Relaxed structures: Pnma GeSe(001) on P21/c Ba2TiO4(10-1)

2 cells of GeSe(001) on 1 of Ba2TiO4(10-1), with [010] along [010]; the film is strained by +1.1% and −3.7% in the plane and +1.7% along its normal. The learned potential PET-MAD placed the film on the substrate, for up to three pairs of terminations. DFT then relaxed up to 6 Å on each side of the interface, with the rest of the substrate held and the rest of the film rigid, and the same atoms of each slab alone.

The interface (24 Ba, 40 Ge, 48 O, 40 Se and 12 Ti atoms), relaxed in r2SCAN+rVV10:
164
Lattice="7.6536 0 0 0 10.497 0 0 0 56" pbc="T T F"
O 0.936 0.413 6.98
O 4.827 2.398 7.097
Ba 2.191 2.599 7.458
O 3.703 9.778 7.701
Ba 6.048 0.283 7.924
O 7.555 3.457 8.138
O 5.271 5.269 8.106
Ti 5.717 3.523 8.182
Ti 1.97 10.087 8.194
Ba 3.798 7.308 8.392
Ba 0.019 6.218 8.628
O 1.312 8.497 8.767
O 1.928 0.828 9.56
O 2.398 5.77 9.821
O 5.297 2.916 9.85
O 5.892 7.609 9.887
O 6.219 10.436 10.733
Ba 0.02 2.288 11.022
O 7.563 5.057 11.047
Ba 4.984 5.149 11.194
Ti 5.535 8.811 11.201
Ba 3.81 1.307 11.404
Ti 1.672 5.25 11.39
Ba 1.205 8.904 11.39
O 3.757 8.923 11.406
O 2.439 3.667 11.837
O 2.032 6.476 12.688
O 1.341 0.73 12.821
O 6.312 8.313 12.786
O 5.622 2.567 12.919
O 5.209 5.358 13.86
O 3.91 0.063 14.117
Ba 6.448 0.152 14.223
Ba 3.83 7.769 14.179
Ti 5.966 3.741 14.263
Ti 2.139 0.236 14.385
Ba 2.622 3.825 14.426
O 0.083 3.913 14.532
Ba 0.004 6.705 14.47
O 1.383 9.116 14.789
O 1.795 1.409 15.73
O 5.168 3.247 15.828
O 2.486 6.16 15.863
O 5.859 7.997 15.961
O 6.271 0.291 16.902
Ba 7.65 2.702 17.221
O 7.57 5.494 17.16
Ba 5.032 5.582 17.266
Ti 5.514 9.171 17.306
Ti 1.687 5.666 17.428
Ba 3.823 1.638 17.512
Ba 1.205 9.255 17.468
O 3.744 9.344 17.574
O 2.444 4.049 17.831
O 2.032 6.84 18.772
O 1.341 1.093 18.905
O 6.312 8.677 18.87
O 5.622 2.931 19.004
O 3.909 0.489 20.068
O 5.165 5.611 20.217
O 0.169 4.272 20.35
Ba 3.816 8.177 20.262
Ba 6.446 0.454 20.396
Ti 6.062 4.006 20.369
Ti 2.162 0.595 20.45
Ba 2.657 4.115 20.501
Ba 0.032 7.028 20.495
O 1.401 9.467 20.732
O 1.835 1.709 21.884
O 5.934 8.441 21.9
O 5.546 3.244 21.963
O 2.265 6.921 22.136
O 3.781 9.938 22.966
O 0.017 5.513 23.112
O 2.753 4.42 23.178
Ba 5.128 5.906 23.161
O 6.467 0.401 23.25
Ti 5.438 9.395 23.335
Ba 0.082 2.859 23.369
Ba 1.386 9.312 23.431
Ti 1.715 5.889 23.51
Ba 3.937 2.011 23.583
O 5.59 8 24.614
O 1.866 7.184 24.904
Se 5.573 3.937 25.899
Se 1.686 3.899 26.134
Se 3.547 9.62 26.446
Ge 5.562 8 26.456
Se 7.613 9.504 26.558
Ge 1.816 7.654 26.697
Ge 3.634 5.356 26.888
Ge 7.459 5.391 26.886
Ge 3.631 1.503 27.591
Ge 7.483 1.493 27.571
Se 3.656 4.146 29.128
Se 7.426 4.131 29.126
Se 5.554 1.008 29.178
Se 1.728 1.054 29.198
Ge 1.728 9.054 29.644
Ge 5.543 9.024 29.654
Ge 1.712 3.887 30.777
Ge 5.547 3.885 30.814
Se 3.636 9.349 31.348
Se 7.463 9.347 31.332
Se 1.724 6.316 31.446
Se 5.55 6.316 31.446
Ge 3.633 1.352 31.926
Ge 7.46 1.352 31.926
Ge 3.636 6.601 33.136
Ge 7.463 6.601 33.136
Se 1.718 1.065 33.614
Se 5.545 1.065 33.614
Se 3.63 4.145 33.78
Se 7.457 4.145 33.78
Ge 1.711 9.109 34.243
Ge 5.538 9.109 34.243
Ge 1.716 3.86 35.465
Ge 5.543 3.86 35.465
Se 3.627 9.396 35.93
Se 7.454 9.396 35.93
Se 1.724 6.316 36.092
Se 5.55 6.316 36.092
Ge 3.633 1.352 36.572
Ge 7.46 1.352 36.572
Ge 3.636 6.601 37.783
Ge 7.463 6.601 37.783
Se 1.718 1.065 38.261
Se 5.545 1.065 38.261
Se 3.63 4.145 38.427
Se 7.457 4.145 38.427
Ge 1.711 9.109 38.89
Ge 5.538 9.109 38.89
Ge 1.716 3.86 40.112
Ge 5.543 3.86 40.112
Se 3.627 9.396 40.577
Se 7.454 9.396 40.577
Se 1.724 6.316 40.739
Se 5.55 6.316 40.739
Ge 3.633 1.352 41.219
Ge 7.46 1.352 41.219
Ge 3.636 6.601 42.429
Ge 7.463 6.601 42.429
Se 1.718 1.065 42.907
Se 5.545 1.065 42.907
Se 3.63 4.145 43.073
Se 7.457 4.145 43.073
Ge 1.716 9.109 43.587
Ge 5.543 9.109 43.587
Ge 1.716 3.804 44.746
Ge 5.543 3.804 44.746
Se 3.631 9.409 45.262
Se 7.458 9.409 45.262
Se 1.719 6.292 45.421
Se 5.546 6.292 45.421
Ge 3.634 1.366 45.982
Ge 7.46 1.366 45.982
Ge 3.631 6.645 47.066
Ge 7.458 6.645 47.066
Se 1.721 0.904 47.63
Se 5.548 0.904 47.63
Se 3.627 4.109 47.642
Se 7.454 4.109 47.642
Ge 1.713 3.085 48.973
Ge 5.54 3.085 48.973

The strained slab of Pnma GeSe(001) alone (40 Ge and 40 Se atoms), relaxed in r2SCAN+rVV10:
80
Lattice="7.6536 0 0 0 10.497 0 0 0 38.4" pbc="T T F"
Ge 1.726 8.377 7.46
Ge 5.553 8.375 7.46
Se 1.725 6.182 8.776
Se 5.551 6.18 8.776
Se 3.64 9.372 8.827
Se 7.465 9.372 8.827
Ge 3.638 1.448 9.34
Ge 7.465 1.448 9.34
Ge 3.638 6.65 10.444
Ge 7.465 6.651 10.444
Se 1.725 1.102 11.002
Se 5.551 1.101 11.001
Se 3.64 4.184 11.106
Se 7.467 4.184 11.106
Ge 1.725 9.072 11.625
Ge 5.552 9.072 11.625
Ge 1.726 3.883 12.802
Ge 5.553 3.884 12.801
Se 3.638 9.414 13.305
Se 7.465 9.414 13.305
Se 1.728 6.348 13.471
Se 5.555 6.348 13.471
Ge 3.638 1.384 13.951
Ge 7.464 1.384 13.951
Ge 3.64 6.633 15.162
Ge 7.467 6.633 15.162
Se 1.722 1.097 15.639
Se 5.549 1.097 15.639
Se 3.634 4.177 15.806
Se 7.461 4.177 15.806
Ge 1.716 9.141 16.268
Ge 5.543 9.141 16.268
Ge 1.721 3.892 17.491
Ge 5.547 3.892 17.491
Se 3.631 9.428 17.956
Se 7.458 9.428 17.956
Se 1.728 6.348 18.118
Se 5.555 6.348 18.118
Ge 3.638 1.384 18.598
Ge 7.464 1.384 18.598
Ge 3.64 6.633 19.808
Ge 7.467 6.633 19.808
Se 1.722 1.097 20.286
Se 5.549 1.097 20.286
Se 3.634 4.177 20.452
Se 7.461 4.177 20.452
Ge 1.716 9.141 20.915
Ge 5.543 9.141 20.915
Ge 1.721 3.892 22.137
Ge 5.547 3.892 22.137
Se 3.631 9.428 22.602
Se 7.458 9.428 22.602
Se 1.728 6.348 22.764
Se 5.555 6.348 22.764
Ge 3.638 1.384 23.244
Ge 7.464 1.384 23.244
Ge 3.64 6.633 24.455
Ge 7.467 6.633 24.455
Se 1.722 1.097 24.933
Se 5.549 1.097 24.933
Se 3.634 4.177 25.099
Se 7.461 4.177 25.099
Ge 1.72 9.141 25.612
Ge 5.547 9.141 25.612
Ge 1.72 3.836 26.771
Ge 5.547 3.836 26.771
Se 3.636 9.441 27.287
Se 7.462 9.441 27.287
Se 1.724 6.324 27.447
Se 5.551 6.324 27.447
Ge 3.638 1.398 28.007
Ge 7.465 1.398 28.007
Ge 3.635 6.677 29.091
Ge 7.462 6.677 29.091
Se 1.725 0.936 29.656
Se 5.552 0.936 29.656
Se 3.632 4.141 29.667
Se 7.458 4.141 29.667
Ge 1.717 3.117 30.998
Ge 5.544 3.117 30.998
